Relaxed structures from a DFT study of the aqueous cleavage of the Si-O bond of Si(C2H5)(OH)2-OSiH3 (a cluster model of a low-k film or a silane's monolayer) by acid hydrolysis with H3O⁺; 3 further explicit waters

They can include metastable forms and fragments. Learned potentials proposed many of the starting structures.

The reactants' complex (2 C, 19 H, 7 O and 2 Si atoms, charge +1, singlet), relaxed in B3LYP-D4 in a continuum of water:
30
pbc="F F F"
C -2.548 1.35 -1.362
C -1.708 0.317 -2.131
Si -0.314 -0.418 -1.169
O -0.872 -1.282 0.148
O 0.73 0.671 -0.52
O 0.577 -1.398 -2.117
Si 1.851 -2.435 -2.25
O 0.529 -1.242 2.358
O 2.644 -0.367 1.205
O -0.18 2.504 1.262
O -0.4 0.85 3.451
H -3.38 1.724 -1.979
H -2.982 0.919 -0.445
H -1.941 2.22 -1.064
H -2.344 -0.518 -2.477
H -1.281 0.766 -3.045
H -1.558 -1.957 0.026
H 0.386 1.368 0.096
H 1.688 -3.559 -1.296
H 3.117 -1.72 -1.957
H 1.874 -2.952 -3.637
H 3.218 -1.032 0.792
H 1.443 -0.97 1.973
H -0.064 -1.346 1.547
H 2.139 0.046 0.467
H 0.14 1.189 4.182
H 0.423 3.257 1.374
H -1.022 2.896 0.977
H -0.331 1.525 2.73
H 0.166 -0.407 2.861

The products' complex (2 C, 19 H, 7 O and 2 Si atoms, charge +1, singlet), relaxed in B3LYP-D4 in a continuum of water:
30
pbc="F F F"
C 3.144 1.504 1.278
C 2.342 0.374 0.61
Si 0.734 -0.019 1.431
O -0.001 -1.192 0.542
O -0.328 1.254 1.462
O -0.389 -1.137 -2.1
Si 0.652 -0.646 -3.303
O 0.893 -0.448 3.015
O -2.64 -1.871 0.86
O -2.755 -0.408 -1.329
O -2.209 1.875 -0.419
H 2.572 2.446 1.303
H 4.082 1.702 0.734
H 3.41 1.251 2.317
H 2.122 0.629 -0.442
H 2.938 -0.555 0.576
H -0.917 -1.484 0.77
H -0.159 1.991 2.07
H 1.837 -1.537 -3.347
H 1.099 0.75 -3.076
H -0.116 -0.739 -4.563
H -0.084 -1.184 -1.153
H -2.581 0.56 -0.962
H 1.564 -1.105 3.256
H -2.88 -2.81 0.802
H -3.115 -1.527 1.635
H -1.883 -0.688 -1.766
H -2.834 -0.996 -0.514
H -2.958 2.307 0.023
H -1.54 1.701 0.291

An intermediate (2 C, 19 H, 7 O and 2 Si atoms, charge +1, singlet), relaxed in B3LYP-D4 in a continuum of water:
30
pbc="F F F"
C -0.797 2.245 -0.062
C 0.133 1.219 -0.733
Si 0.5 -0.261 0.333
O 1.121 -1.639 -0.365
O 0.318 -0.209 1.978
O -1.199 -0.947 0.25
Si -2.211 -1.364 1.547
O 0.033 -2.791 -2.652
O 2.732 2.915 1.034
O 2.42 0.359 0.547
O -2.113 -1.381 -1.987
H -0.348 2.661 0.854
H -1.013 3.086 -0.739
H -1.76 1.793 0.223
H -0.342 0.834 -1.652
H 1.067 1.703 -1.056
H 2.075 -1.638 -0.532
H 1.05 0.108 2.525
H -2.556 -0.164 2.331
H -1.567 -2.399 2.377
H -3.418 -1.911 0.888
H -1.615 -1.105 -0.751
H -0.072 -3.75 -2.551
H 0.475 -2.487 -1.826
H 3.215 3.099 1.856
H 1.863 3.33 1.16
H 2.995 -0.138 1.155
H 2.557 1.338 0.757
H -2.16 -0.569 -2.517
H -1.385 -1.938 -2.391
